Relaxed point defects in Y3ZrO6 (R-3)

Each is one defect in a periodic cell, named by the atoms that it adds and removes. Nearby atoms may have rearranged, and its site needn't be the most stable one. Unless it was free, the lattice is the bulk crystal's, which may come from another functional.

Y in place of one O atom (O35Y19Zr6, charge -2, atomic moments summing to 0.7 μB), relaxed in r2SCAN:
60
Lattice="4.7381 -8.2066 0 -4.7381 -8.2066 0 0 0 -11.1701" pbc="T T T"
Zr -4.692 -8.279 -11.15
O -1.314 -12.248 -10.36
O -1.027 -9.022 -10.373
O 2.26 -11.202 -10.293
O -3.566 -6.922 -10.055
O 3.14 -7.92 -9.868
Y 0.693 -7.516 -9.919
O 0.555 -1.562 -9.852
Y -2.076 -5.153 -9.845
Y 1.313 -3.709 -9.807
Zr 0.124 -10.773 -9.71
Y -0.647 -14.033 -9.208
O 1.802 -5.667 -8.762
Y 3.316 -10.106 -8.726
Y -2.532 -8.506 -8.692
O -1.025 -6.808 -8.555
O 1.133 -9.354 -8.501
O 0.812 -12.563 -8.374
O -0.558 -3.921 -8.443
O -2.001 -10.667 -8.243
Y 2.444 -7.579 -7.509
Zr 0.183 -5.583 -7.339
O 3.351 -9.705 -6.461
O -2.78 -8.516 -6.505
Y 0.934 -13.19 -6.246
Y -2.341 -10.671 -6.107
O -1.56 -5.353 -6.048
O 0.779 -7.132 -5.87
O 1.027 -4.27 -5.906
Zr -0.031 -16.32 -5.693
O -0.986 -12.32 -5.198
Y 1.567 -9.122 -5.165
O 1.622 -11.391 -5.071
O -0.69 -9.518 -5.065
Y -1.433 -7.375 -5.079
Y -0.887 -3.378 -5.108
Y 2.361 -5.784 -4.855
O -3.579 -6.667 -4.56
O 0.702 -1.828 -4.601
O 3.203 -7.89 -4.104
Zr -0.051 -11.099 -3.832
O -1.172 -6.98 -2.904
O -0.763 -3.76 -2.925
O 1.093 -9.576 -2.807
O 1.911 -5.644 -2.683
O -1.682 -10.73 -2.57
O 0.601 -12.528 -2.521
Y -3.282 -6.377 -2.369
Y 0.798 -2.183 -2.442
Y 2.426 -7.8 -2.114
Zr -0.033 -5.397 -1.559
Y -0.863 -8.918 -1.407
O -3.163 -8.49 -1.439
Y -1.353 -12.624 -1.316
Y 2.111 -11.194 -1.309
O 3.703 -9.499 -1.323
O -0.586 -14.812 -1.155
O 0.625 -7.312 -0.932
O -2.036 -5.188 -0.916
O 1.177 -3.764 -0.892

Zr in place of one Y atom (O36Y17Zr7, charge +1), relaxed in r2SCAN:
60
Lattice="4.7381 -8.2066 0 -4.7381 -8.2066 0 0 0 -11.1701" pbc="T T T"
O -1.191 -12.733 -10.23
O 2.001 -11.217 -10.234
O -0.791 -9.041 -10.241
O -3.715 -6.868 -9.961
O 0.587 -1.558 -9.986
O 3.117 -7.815 -9.947
Y 0.834 -7.488 -9.831
Y -2.147 -5.177 -9.834
Y 1.382 -3.769 -9.83
Zr -0.032 -10.961 -9.562
Y 3.357 -9.935 -8.767
Y -2.536 -8.525 -8.76
Zr -0.783 -14.393 -8.683
O -0.552 -3.897 -8.557
O -1.053 -6.764 -8.54
O 1.775 -5.791 -8.475
O 0.675 -12.873 -8.284
O -1.909 -10.722 -8.311
O 1.185 -9.394 -8.293
Zr 0.023 -5.473 -7.343
O -0.815 -14.537 -6.608
O 3.555 -9.802 -6.561
O -2.76 -8.492 -6.554
Y 0.92 -13.114 -6.09
Y -2.327 -10.657 -6.105
Y 1.43 -9.07 -6.117
O 0.61 -6.973 -5.968
O -1.591 -5.249 -5.999
O 0.997 -4.19 -5.965
Zr -0.004 -16.401 -5.874
O -0.989 -12.223 -5.131
O 1.607 -11.174 -5.14
O -0.588 -9.451 -5.144
Y -1.435 -7.36 -5.031
Y 2.334 -5.773 -5.006
Y -0.896 -3.282 -5.01
O 2.897 -7.951 -4.601
O -3.613 -6.712 -4.614
O 0.718 -1.721 -4.57
Zr 0.002 -10.943 -3.784
O -1.126 -6.99 -2.869
O 1.872 -5.699 -2.848
O -0.749 -3.727 -2.836
O 0.639 -12.482 -2.559
O -1.649 -10.72 -2.584
O 1.03 -9.646 -2.558
Y 2.408 -7.863 -2.403
Y -3.252 -6.364 -2.409
Y 0.866 -2.194 -2.383
Zr 0.014 -5.485 -1.565
O -0.558 -14.891 -1.439
O 3.679 -9.468 -1.354
O -3.11 -8.473 -1.37
Y -1.311 -12.711 -1.29
Y 2.188 -11.223 -1.305
Y -0.852 -8.944 -1.285
O 0.78 -7.386 -0.89
O -2.017 -5.203 -0.887
O 1.274 -3.862 -0.876
Zr 0.006 -16.388 -0.058

Zr in place of one Y atom (O36Y17Zr7, charge +3), loosely relaxed in r2SCAN:
60
Lattice="4.7381 -8.2066 0 -4.7381 -8.2066 0 0 0 -11.1701" pbc="T T T"
O -1.087 -12.316 -10.429
O 1.836 -11.193 -10.313
O -0.683 -9.264 -10.337
O 3.132 -7.958 -9.856
O 0.678 -1.518 -9.896
Y 0.908 -7.676 -9.832
O -3.812 -6.855 -9.839
Y -2.339 -5.147 -9.841
Y 1.507 -3.626 -9.841
Zr -0.017 -10.966 -9.275
O -0.991 -6.757 -8.905
O -0.55 -3.968 -8.901
O 1.786 -5.774 -8.786
Y 3.402 -10.008 -8.726
Y -2.493 -8.486 -8.723
Zr -0.81 -14.517 -8.602
O 0.577 -12.822 -8.247
O -1.83 -10.667 -8.214
O 1.182 -9.518 -8.213
Zr 0.027 -5.471 -7.519
O -0.859 -14.532 -6.564
O 3.591 -9.841 -6.547
O -2.76 -8.439 -6.547
O 0.626 -7.025 -6.274
O -1.655 -5.249 -6.331
O 1.021 -4.147 -6.28
Y 0.862 -13.108 -6.013
Y -2.322 -10.593 -5.999
Y 1.469 -9.112 -6.022
Zr 4.724 -8.198 -5.833
O -1.062 -12.202 -4.969
O 1.623 -11.235 -4.997
O -0.547 -9.393 -4.994
Y -1.35 -7.209 -5.03
Y 2.157 -5.757 -5.005
Y -0.823 -3.441 -5.008
O 2.848 -7.953 -4.57
O -3.591 -6.666 -4.583
O 0.741 -1.766 -4.54
Zr 0.006 -10.936 -3.69
O -1.212 -7.094 -2.816
O 1.99 -5.742 -2.807
O -0.795 -3.597 -2.79
O 0.613 -12.453 -2.368
O -1.612 -10.703 -2.371
O 1.013 -9.667 -2.351
Y 2.421 -7.906 -2.352
Y -3.311 -6.351 -2.367
Y 0.895 -2.158 -2.339
Zr -0.007 -5.471 -2.123
O -0.576 -14.916 -1.351
Y -1.441 -12.806 -1.374
Y 2.328 -11.27 -1.334
O 3.719 -9.469 -1.292
Y -0.881 -8.766 -1.342
O -3.126 -8.437 -1.303
O 0.748 -7.243 -0.831
O -1.905 -5.247 -0.846
O 1.157 -3.965 -0.848
Zr -4.731 -8.203 -0.011

Zr in place of one Y atom (O36Y17Zr7, charge -1), loosely relaxed in r2SCAN:
60
Lattice="4.7381 -8.2066 0 -4.7381 -8.2066 0 0 0 -11.1701" pbc="T T T"
O -1.229 -12.611 -10.279
O -0.825 -9.018 -10.252
O 2.037 -11.181 -10.247
O 3.123 -7.819 -9.987
O -3.722 -6.858 -10.015
O 0.598 -1.561 -9.987
Y 0.835 -7.472 -9.822
Y -2.177 -5.143 -9.791
Y 1.392 -3.763 -9.806
Zr -0.042 -10.944 -9.594
Y 3.358 -9.9 -8.755
Y -2.587 -8.466 -8.712
Zr -0.645 -14.527 -8.638
O -1.049 -6.76 -8.55
O 1.711 -5.767 -8.511
O -0.571 -3.892 -8.542
O 0.649 -12.708 -8.335
O -1.923 -10.707 -8.306
O 1.171 -9.381 -8.292
Zr 0.028 -5.474 -7.347
O -0.994 -14.442 -6.566
O 3.581 -9.819 -6.563
O -2.731 -8.594 -6.516
Y 0.878 -13.161 -6.171
Y -2.336 -10.687 -6.103
Y 1.455 -9.045 -6.112
Zr 0.012 -16.304 -6
O 0.587 -6.974 -5.963
O -1.599 -5.248 -5.998
O 0.981 -4.203 -5.959
O 1.612 -11.157 -5.154
O -1.005 -12.219 -5.087
O -0.568 -9.44 -5.138
Y -1.471 -7.357 -5.061
Y 2.303 -5.765 -4.983
Y -0.903 -3.273 -5.026
O 2.872 -7.941 -4.587
O -3.634 -6.721 -4.605
O 0.739 -1.772 -4.552
Zr 0.021 -10.946 -3.813
O -1.128 -6.978 -2.883
O 1.853 -5.686 -2.806
O -0.761 -3.739 -2.831
O 0.653 -12.478 -2.569
O -1.632 -10.717 -2.578
O 1.035 -9.635 -2.565
Y 2.408 -7.853 -2.406
Y -3.258 -6.365 -2.416
Y 0.87 -2.198 -2.409
O -0.56 -14.883 -1.456
Zr 0.003 -5.467 -1.539
O 3.68 -9.47 -1.39
O -3.111 -8.48 -1.4
Y -1.307 -12.689 -1.291
Y 2.169 -11.219 -1.294
Y -0.846 -8.945 -1.287
O 0.768 -7.377 -0.887
O -2.032 -5.205 -0.863
O 1.26 -3.849 -0.875
Zr -0.001 -0.003 -0.065

Zr in place of one Y atom (O36Y17Zr7, charge -3), relaxed in r2SCAN:
60
Lattice="4.7381 -8.2066 0 -4.7381 -8.2066 0 0 0 -11.1701" pbc="T T T"
O -1.239 -12.58 -10.305
O 2.052 -11.189 -10.259
O -0.853 -9.012 -10.262
O 3.05 -7.924 -10.07
O 0.595 -1.617 -10.079
O -3.675 -6.863 -10.038
Y 0.831 -7.504 -9.781
Y -2.206 -5.141 -9.766
Y 1.389 -3.776 -9.807
Zr -0.031 -10.96 -9.57
Y 3.368 -9.859 -8.727
Y -2.611 -8.48 -8.698
Zr -0.704 -14.722 -8.602
O -1.066 -6.757 -8.521
O 1.687 -5.742 -8.527
O -0.566 -3.884 -8.545
O 0.705 -12.664 -8.343
O -1.941 -10.707 -8.299
O 1.087 -9.466 -8.301
Zr 0.028 -5.459 -7.355
O -0.908 -14.332 -6.524
O 3.54 -9.933 -6.517
O -2.674 -8.542 -6.49
Y 0.897 -13.129 -6.202
Y 1.505 -9.03 -6.162
Zr -0.045 -16.315 -6.1
Y -2.355 -10.649 -6.094
O 0.593 -6.951 -5.964
O -1.594 -5.24 -5.998
O 0.986 -4.197 -5.961
O -1.025 -12.177 -5.064
O 1.608 -11.184 -5.121
O -0.553 -9.419 -5.122
Y -1.474 -7.342 -5.063
Y 2.321 -5.766 -5.005
Y -0.9 -3.292 -5.008
O 2.869 -7.935 -4.582
O -3.61 -6.683 -4.592
O 0.753 -1.804 -4.534
Zr 0.029 -10.92 -3.821
O -1.117 -6.97 -2.869
O 1.866 -5.682 -2.82
O -0.759 -3.751 -2.812
O 0.653 -12.463 -2.556
O -1.628 -10.706 -2.554
O 1.033 -9.614 -2.555
Y 2.419 -7.846 -2.405
Y -3.261 -6.359 -2.423
Y 0.867 -2.192 -2.391
O -0.558 -14.873 -1.451
Zr -0.004 -5.468 -1.529
O 3.687 -9.464 -1.442
O -3.105 -8.467 -1.437
Y -1.299 -12.677 -1.299
Y 2.165 -11.202 -1.275
Y -0.842 -8.934 -1.277
O 0.776 -7.367 -0.876
O -2.038 -5.199 -0.863
O 1.264 -3.866 -0.885
Zr -4.721 -8.215 -0.035

Zr in place of one Y atom (O36Y17Zr7, charge +2, atomic moments summing to 0.5 μB), relaxed in r2SCAN:
60
Lattice="4.7381 -8.2066 0 -4.7381 -8.2066 0 0 0 -11.1701" pbc="T T T"
O -1.097 -12.264 -10.435
O 1.871 -11.177 -10.277
O -0.715 -9.199 -10.299
O 0.653 -1.531 -9.96
O 3.146 -7.915 -9.946
O -3.779 -6.885 -9.944
Y 0.897 -7.645 -9.808
Y -2.35 -5.131 -9.796
Y 1.526 -3.636 -9.813
Zr -0.017 -10.941 -9.133
Y 3.404 -9.974 -8.768
O -1.012 -6.736 -8.833
O -0.55 -3.957 -8.836
Y -2.535 -8.462 -8.73
O 1.75 -5.764 -8.739
Zr -0.724 -14.614 -8.6
O 0.608 -12.884 -8.347
O -1.96 -10.666 -8.278
O 1.241 -9.348 -8.304
Zr 0.034 -5.471 -7.488
O 3.585 -9.867 -6.568
O -0.939 -14.463 -6.531
O -2.71 -8.525 -6.523
O 0.58 -7.031 -6.198
O -1.631 -5.218 -6.236
O 1.034 -4.181 -6.195
Y 0.838 -13.062 -6.11
Y 1.427 -9.156 -6.085
Y -2.248 -10.651 -6.044
Zr -0.001 -16.359 -5.907
Y -1.426 -7.28 -5.082
Y -0.836 -3.352 -5.055
Y 2.219 -5.794 -5.035
O -1.045 -12.232 -4.881
O 1.649 -11.213 -4.92
O -0.555 -9.398 -4.92
O 2.836 -7.982 -4.585
O -3.613 -6.671 -4.605
O 0.774 -1.788 -4.545
Zr 0.023 -10.944 -3.659
O -1.192 -7.051 -2.865
O 1.942 -5.74 -2.837
O -0.784 -3.658 -2.831
Y 2.413 -7.916 -2.387
Y -3.311 -6.346 -2.402
Y 0.909 -2.18 -2.377
O 0.633 -12.453 -2.303
O -1.603 -10.72 -2.316
O 1.007 -9.673 -2.278
Zr -0.003 -5.478 -2.016
O -0.588 -14.927 -1.429
O 3.732 -9.489 -1.368
O -3.123 -8.436 -1.385
Y -1.431 -12.815 -1.342
Y 2.341 -11.271 -1.298
Y -0.892 -8.772 -1.304
O 0.729 -7.207 -0.836
O -1.866 -5.258 -0.816
O 1.127 -4.009 -0.838
Zr -4.723 -8.216 -0.065

Zr in place of one O atom (O35Y18Zr7, charge +2), loosely relaxed in r2SCAN:
60
Lattice="4.7381 -8.2066 0 -4.7381 -8.2066 0 0 0 -11.1701" pbc="T T T"
Zr -4.693 -8.268 -11.11
O -1.075 -12.183 -10.423
O -0.736 -9.222 -10.425
O 1.89 -11.116 -10.342
O -3.593 -6.882 -9.987
Y 0.822 -7.644 -9.925
O 3.165 -8.017 -9.751
Y -2.213 -5.112 -9.829
Y 1.505 -3.56 -9.807
O 0.677 -1.495 -9.745
Y -0.687 -14.048 -9.171
Zr 0.036 -10.777 -9.231
O 1.764 -5.691 -8.982
O -0.952 -6.762 -8.882
O -0.523 -3.982 -8.859
Y 3.34 -10.134 -8.792
Y -2.475 -8.41 -8.645
O 0.787 -12.564 -8.302
O -1.788 -10.626 -8.195
O 1.144 -9.333 -8.242
Zr 2.552 -7.533 -7.558
Zr 0.197 -5.548 -7.507
O 3.46 -9.626 -6.633
O -2.768 -8.466 -6.501
O -1.618 -5.335 -6.324
O 0.741 -7.15 -6.183
O 1.009 -4.14 -6.241
Y 0.865 -13.186 -6.144
Y -2.349 -10.593 -5.984
Y 1.508 -9.162 -5.558
Zr 4.671 -8.121 -5.634
Y -1.358 -7.231 -5.056
O -1.052 -12.273 -5.015
O 1.634 -11.392 -4.961
Y -0.825 -3.532 -5.041
O -0.668 -9.453 -4.876
Y 2.162 -5.743 -4.917
O -3.63 -6.625 -4.536
O 0.699 -1.874 -4.536
O 2.995 -8.048 -4.223
Zr -0.029 -11.054 -3.706
O -1.303 -7.05 -2.831
O -0.847 -3.632 -2.822
O 2.003 -5.719 -2.716
O -1.664 -10.749 -2.391
O 0.995 -9.683 -2.398
Y 0.833 -2.182 -2.366
O 0.556 -12.481 -2.288
Y -3.368 -6.361 -2.306
Y 2.416 -7.885 -2.18
Zr -0.033 -5.48 -2.138
Y 2.298 -11.275 -1.357
Y -0.931 -8.789 -1.435
O -3.18 -8.486 -1.357
Y -1.492 -12.757 -1.338
O 3.715 -9.507 -1.221
O -0.624 -14.877 -1.13
O 0.644 -7.217 -0.908
O -1.899 -5.227 -0.849
O 1.093 -3.943 -0.809

Zr in place of one O atom (O35Y18Zr7, charge +4), relaxed in r2SCAN:
60
Lattice="4.7381 -8.2066 0 -4.7381 -8.2066 0 0 0 -11.1701" pbc="T T T"
O -1.2 -12.605 -10.255
O 1.977 -11.227 -10.281
O -0.912 -9.164 -10.25
O 2.999 -7.942 -9.839
O -3.763 -6.934 -9.763
O 0.535 -1.489 -9.846
Y -2.329 -5.188 -9.747
Y 1.404 -3.526 -9.741
Y 0.719 -7.809 -9.599
Zr -0.035 -11.003 -9.545
Y 3.274 -10.065 -8.859
O 1.578 -5.738 -8.94
Y -2.513 -8.552 -8.821
Y -0.809 -14.261 -8.718
O -0.598 -3.959 -8.729
O -1.076 -6.769 -8.639
O 0.76 -12.697 -8.255
O -1.921 -10.755 -8.271
O 1.111 -9.546 -8.26
Zr 0.053 -5.464 -7.448
O 3.691 -9.667 -6.684
O -0.685 -14.714 -6.57
O -2.875 -8.458 -6.618
Y 0.955 -13.134 -6.092
Y -2.3 -10.639 -6.107
Y 1.518 -9.079 -6.15
O 0.71 -6.977 -6.142
O -1.547 -5.266 -6.091
O 1.051 -4.202 -6.091
Zr -4.687 -8.232 -5.552
O -0.948 -12.242 -5.154
O 1.685 -11.151 -5.182
O -0.539 -9.425 -5.229
Y -1.381 -7.35 -5.114
Y 2.387 -5.798 -5.051
Y -0.845 -3.302 -5.094
O 2.945 -8.007 -4.566
O -3.546 -6.76 -4.532
O 0.721 -1.728 -4.514
Zr 0.065 -10.897 -3.865
O -1.095 -7.004 -2.943
O 1.779 -5.861 -2.93
O -0.69 -3.779 -2.939
O -1.642 -10.605 -2.694
O 0.745 -12.458 -2.609
O 1.002 -9.659 -2.525
Y 2.363 -7.996 -2.436
Y -3.186 -6.342 -2.365
Y 0.874 -2.203 -2.317
Zr 0.025 -5.5 -1.865
O 3.715 -9.518 -1.38
Y -1.081 -12.281 -1.303
Y 2.249 -11.247 -1.308
Y -0.893 -8.874 -1.306
O -3.185 -8.399 -1.349
O -1.82 -5.231 -0.774
O 1.342 -4.013 -0.82
O 0.648 -7.349 -0.736
Zr 4.602 -8.117 -0.051
Zr 2.279 -6.064 -0.025

Zr in place of one O atom (O35Y18Zr7, charge +6), loosely relaxed in r2SCAN:
60
Lattice="4.7381 -8.2066 0 -4.7381 -8.2066 0 0 0 -11.1701" pbc="T T T"
Zr -0.001 -0.034 -11.135
O -1.091 -12.214 -10.423
O 1.886 -11.122 -10.369
O -0.715 -9.187 -10.395
O -3.631 -6.889 -9.96
Y 0.863 -7.63 -9.868
Y -2.243 -5.122 -9.781
Y 1.495 -3.567 -9.758
O 0.644 -1.507 -9.8
O 3.19 -7.971 -9.606
Zr 0.048 -10.804 -9.28
Y -0.713 -14.021 -9.112
O 1.74 -5.708 -8.853
Y 3.317 -10.157 -8.82
Y -2.414 -8.468 -8.777
O -0.947 -6.76 -8.813
O -0.535 -3.99 -8.773
O 0.81 -12.565 -8.282
O -1.788 -10.649 -8.223
O 1.153 -9.363 -8.187
Zr 0.122 -5.524 -7.462
Zr 2.666 -7.577 -7.423
O 3.514 -9.646 -6.624
O -2.858 -8.453 -6.586
O -1.578 -5.299 -6.172
Y 0.903 -13.163 -6.119
Y -2.343 -10.618 -6.05
O 0.694 -7.094 -6.14
O 0.986 -4.184 -6.093
Y 1.328 -9.273 -5.784
Zr -4.671 -8.228 -5.484
O -1.009 -12.252 -5.064
Y -1.439 -7.323 -5.114
Y -0.895 -3.329 -5.13
Y 2.268 -5.671 -4.994
O 1.61 -11.354 -4.944
O -0.748 -9.473 -4.907
O 2.898 -7.887 -4.593
O -3.625 -6.675 -4.516
O 0.706 -1.826 -4.507
Zr -0.054 -11.046 -3.667
O -1.153 -6.935 -2.918
O -0.73 -3.788 -2.92
O 1.826 -5.697 -2.849
O 0.999 -9.659 -2.45
O 0.571 -12.482 -2.287
O -1.654 -10.764 -2.337
Y 2.399 -7.882 -2.349
Y -3.316 -6.353 -2.306
Y 0.861 -2.207 -2.329
Zr -0.032 -5.47 -1.839
Y 2.319 -11.261 -1.383
Y -0.917 -8.774 -1.416
O -0.67 -14.912 -1.253
Y -1.49 -12.809 -1.338
O 3.709 -9.491 -1.319
O -3.157 -8.447 -1.338
O 0.722 -7.219 -0.859
O -1.842 -5.226 -0.791
O 1.076 -4.012 -0.75

Zr in place of one O atom (O35Y18Zr7, charge -2), loosely relaxed in r2SCAN:
60
Lattice="4.7381 -8.2066 0 -4.7381 -8.2066 0 0 0 -11.1701" pbc="T T T"
Zr -4.7 -8.252 -11.15
O -1.197 -12.286 -10.405
O -1.025 -9 -10.359
O 2.159 -11.26 -10.278
O -3.56 -6.902 -10.018
Y 0.733 -7.513 -9.919
O 3.151 -7.936 -9.783
Y -2.018 -5.167 -9.812
Y 1.358 -3.707 -9.825
O 0.562 -1.546 -9.833
Zr 0.097 -10.732 -9.683
Y -0.65 -14.045 -9.157
O 1.847 -5.69 -8.771
Y 3.288 -10.102 -8.744
Y -2.5 -8.501 -8.723
O 1.12 -9.334 -8.473
O -0.989 -6.811 -8.544
O -0.501 -3.923 -8.456
O 0.839 -12.596 -8.357
O -1.921 -10.673 -8.285
Zr 2.434 -7.573 -7.49
Zr 0.272 -5.616 -7.323
O -2.829 -8.512 -6.552
O 3.307 -9.675 -6.48
Y 0.963 -13.2 -6.245
Y -2.343 -10.661 -6.129
O -1.529 -5.371 -6.053
O 1.044 -4.26 -5.896
O 0.751 -7.18 -5.841
Zr 4.655 -8.119 -5.718
O -0.955 -12.318 -5.291
O 1.63 -11.432 -5.061
O -0.736 -9.524 -5.084
Y 1.52 -9.155 -5.135
Y -1.458 -7.393 -5.078
Y -0.882 -3.4 -5.096
Y 2.402 -5.784 -4.883
O -3.616 -6.68 -4.576
O 0.67 -1.809 -4.62
O 3.188 -7.897 -4.121
Zr -0.096 -11.139 -3.812
O -1.186 -6.965 -2.925
O -0.768 -3.743 -2.922
O 1.079 -9.577 -2.821
O 1.876 -5.647 -2.68
O -1.738 -10.671 -2.595
O 0.665 -12.515 -2.452
Y -3.271 -6.369 -2.357
Y 0.777 -2.153 -2.44
Y 2.395 -7.81 -2.119
Zr -0.038 -5.376 -1.572
Y -1.396 -12.635 -1.408
Y -0.845 -8.941 -1.397
O -3.164 -8.468 -1.399
Y 2.092 -11.158 -1.319
O 3.69 -9.482 -1.286
O -0.608 -14.822 -1.162
O 0.599 -7.283 -0.942
O -2.018 -5.191 -0.878
O 1.177 -3.734 -0.886

Zr in place of one O atom (O35Y18Zr7, charge -4), loosely relaxed in r2SCAN:
60
Lattice="4.7381 -8.2066 0 -4.7381 -8.2066 0 0 0 -11.1701" pbc="T T T"
Zr 0.005 -0.034 -11.15
O -1.104 -12.245 -10.495
O -1.052 -8.973 -10.362
O 2.213 -11.244 -10.243
O -3.584 -6.894 -10.033
O 0.613 -1.587 -10.008
Y 0.702 -7.491 -9.906
O 3.163 -7.921 -9.777
Y -1.992 -5.158 -9.799
Y 1.418 -3.697 -9.842
Zr 0.142 -10.698 -9.611
Y -0.64 -14.014 -9.185
O 1.881 -5.669 -8.813
Y -2.585 -8.523 -8.691
Y 3.492 -10.072 -8.615
O 1.137 -9.314 -8.488
O -0.977 -6.794 -8.546
O -0.46 -3.976 -8.473
O 0.879 -12.62 -8.383
O -1.83 -10.664 -8.346
Zr 2.421 -7.573 -7.489
Zr 0.329 -5.632 -7.292
O -2.617 -8.335 -6.517
O 3.049 -9.637 -6.436
Y 1.028 -13.235 -6.273
Y -2.418 -10.601 -6.208
O -1.473 -5.335 -6.043
Zr -0.023 -0.058 -5.884
O 0.736 -7.254 -5.848
O 1.082 -4.298 -5.815
O -0.88 -12.255 -5.57
Y -0.849 -3.336 -5.144
Y 1.434 -9.208 -5.047
Y -1.406 -7.356 -5.034
O 1.634 -11.521 -4.919
O -0.814 -9.564 -4.928
Y 2.587 -5.732 -4.884
O -3.628 -6.649 -4.599
O 0.695 -1.757 -4.559
O 3.098 -7.949 -4.18
Zr -0.205 -11.325 -3.84
O -1.229 -6.942 -2.852
O -0.769 -3.711 -2.91
O 1.046 -9.6 -2.748
O 1.692 -5.752 -2.737
O -1.713 -10.668 -2.457
Y -3.361 -6.307 -2.397
Y 0.791 -2.14 -2.417
O 0.64 -12.41 -2.235
Y 2.365 -7.833 -2.187
Zr -0.101 -5.415 -1.553
Y -1.535 -12.759 -1.532
Y -0.876 -8.903 -1.39
O -3.206 -8.409 -1.439
Y 2.127 -11.137 -1.268
O 3.688 -9.466 -1.319
O -0.665 -14.844 -1.222
O 0.622 -7.322 -0.917
O -2.061 -5.193 -0.864
O 1.143 -3.791 -0.896

Zr in place of one O atom (O35Y18Zr7, charge +3, atomic moments summing to 0.7 μB), loosely relaxed in r2SCAN:
60
Lattice="4.7381 -8.2066 0 -4.7381 -8.2066 0 0 0 -11.1701" pbc="T T T"
O -1.223 -12.566 -10.306
O 1.905 -11.239 -10.324
O -0.901 -9.236 -10.283
O 2.973 -7.93 -9.81
Y -2.359 -5.213 -9.822
Y 1.387 -3.503 -9.795
O 0.542 -1.471 -9.774
Y 0.701 -7.822 -9.641
O -3.787 -6.934 -9.642
Zr -0.054 -11.026 -9.475
O 1.57 -5.72 -8.993
Y 3.275 -10.07 -8.86
Y -2.512 -8.548 -8.776
O -0.628 -3.964 -8.838
Y -0.861 -14.257 -8.68
O -1.078 -6.777 -8.732
O 0.706 -12.671 -8.255
O -1.901 -10.759 -8.266
O 1.09 -9.574 -8.279
Zr 0.041 -5.452 -7.519
O 3.68 -9.677 -6.666
O -2.871 -8.45 -6.585
O -0.727 -14.688 -6.52
O 0.697 -6.976 -6.259
Y 1.527 -9.08 -6.161
O -1.567 -5.242 -6.21
O 1.056 -4.19 -6.203
Y 0.923 -13.136 -6.081
Y -2.31 -10.61 -6.084
Zr -4.704 -8.197 -5.417
O 1.685 -11.164 -5.166
O -0.519 -9.406 -5.198
O -0.988 -12.227 -5.085
Y -1.337 -7.299 -5.129
Y -0.828 -3.357 -5.095
Y 2.296 -5.768 -4.981
O 2.796 -7.981 -4.609
O -3.464 -6.664 -4.592
O 0.752 -1.808 -4.552
Zr 0.086 -10.88 -3.85
O -1.137 -7.111 -2.919
O -0.73 -3.669 -2.884
O -1.629 -10.58 -2.658
O 0.758 -12.476 -2.619
O 2.113 -5.821 -2.649
O 1.047 -9.703 -2.458
Y 2.505 -8.052 -2.426
Y -3.24 -6.409 -2.379
Y 0.865 -2.103 -2.32
Zr 0.065 -5.509 -2.029
Y -1.134 -12.393 -1.403
Y 2.333 -11.315 -1.355
Y -0.885 -8.822 -1.343
O 3.732 -9.558 -1.22
O -3.111 -8.419 -1.218
O 0.655 -7.362 -0.76
O -1.788 -5.267 -0.825
O 1.303 -3.991 -0.841
Zr 2.242 -6.073 -0.053
Zr 4.628 -8.055 -0.007

Zr in place of one O atom (O35Y18Zr7, charge +5, atomic moments summing to 0.5 μB), loosely relaxed in r2SCAN:
60
Lattice="4.7381 -8.2066 0 -4.7381 -8.2066 0 0 0 -11.1701" pbc="T T T"
Zr 0.027 -0.058 -11.115
O -1.088 -12.185 -10.418
O 1.884 -11.123 -10.351
O -0.712 -9.193 -10.387
Y 0.857 -7.622 -9.926
O -3.599 -6.902 -9.947
Y -2.226 -5.124 -9.835
Y 1.493 -3.57 -9.788
O 3.182 -7.989 -9.655
O 0.658 -1.506 -9.747
Zr 0.052 -10.799 -9.25
Y -0.691 -14.026 -9.179
O -0.934 -6.758 -8.858
O 1.754 -5.714 -8.866
Y 3.326 -10.164 -8.806
O -0.537 -3.995 -8.82
Y -2.405 -8.459 -8.73
O 0.795 -12.577 -8.289
O -1.777 -10.641 -8.208
O 1.166 -9.338 -8.203
Zr 2.648 -7.54 -7.486
Zr 0.111 -5.519 -7.491
O 3.5 -9.636 -6.62
O -2.834 -8.445 -6.552
O 0.736 -7.096 -6.191
O -1.608 -5.316 -6.246
O 0.991 -4.165 -6.182
Y 0.869 -13.169 -6.121
Y -2.341 -10.608 -6.033
Y 1.392 -9.24 -5.721
Zr -4.715 -8.211 -5.513
Y -1.406 -7.285 -5.073
Y -0.881 -3.413 -5.079
O -1.046 -12.261 -5.038
O 1.609 -11.372 -4.963
O -0.713 -9.46 -4.914
Y 2.188 -5.686 -4.929
O -3.632 -6.673 -4.524
O 0.695 -1.826 -4.524
O 2.897 -7.935 -4.45
Zr -0.048 -11.046 -3.68
O -1.242 -7.023 -2.864
O -0.8 -3.671 -2.866
O 1.953 -5.714 -2.764
O -1.659 -10.753 -2.366
O 1.002 -9.669 -2.439
O 0.562 -12.482 -2.296
Y 2.42 -7.893 -2.274
Y -3.342 -6.36 -2.29
Y 0.854 -2.191 -2.328
Zr -0.031 -5.474 -2.022
Y 2.309 -11.267 -1.375
Y -0.921 -8.787 -1.424
Y -1.489 -12.782 -1.336
O 3.711 -9.492 -1.258
O -3.165 -8.471 -1.323
O -0.643 -14.893 -1.152
O 0.694 -7.225 -0.895
O -1.866 -5.23 -0.845
O 1.079 -3.984 -0.788
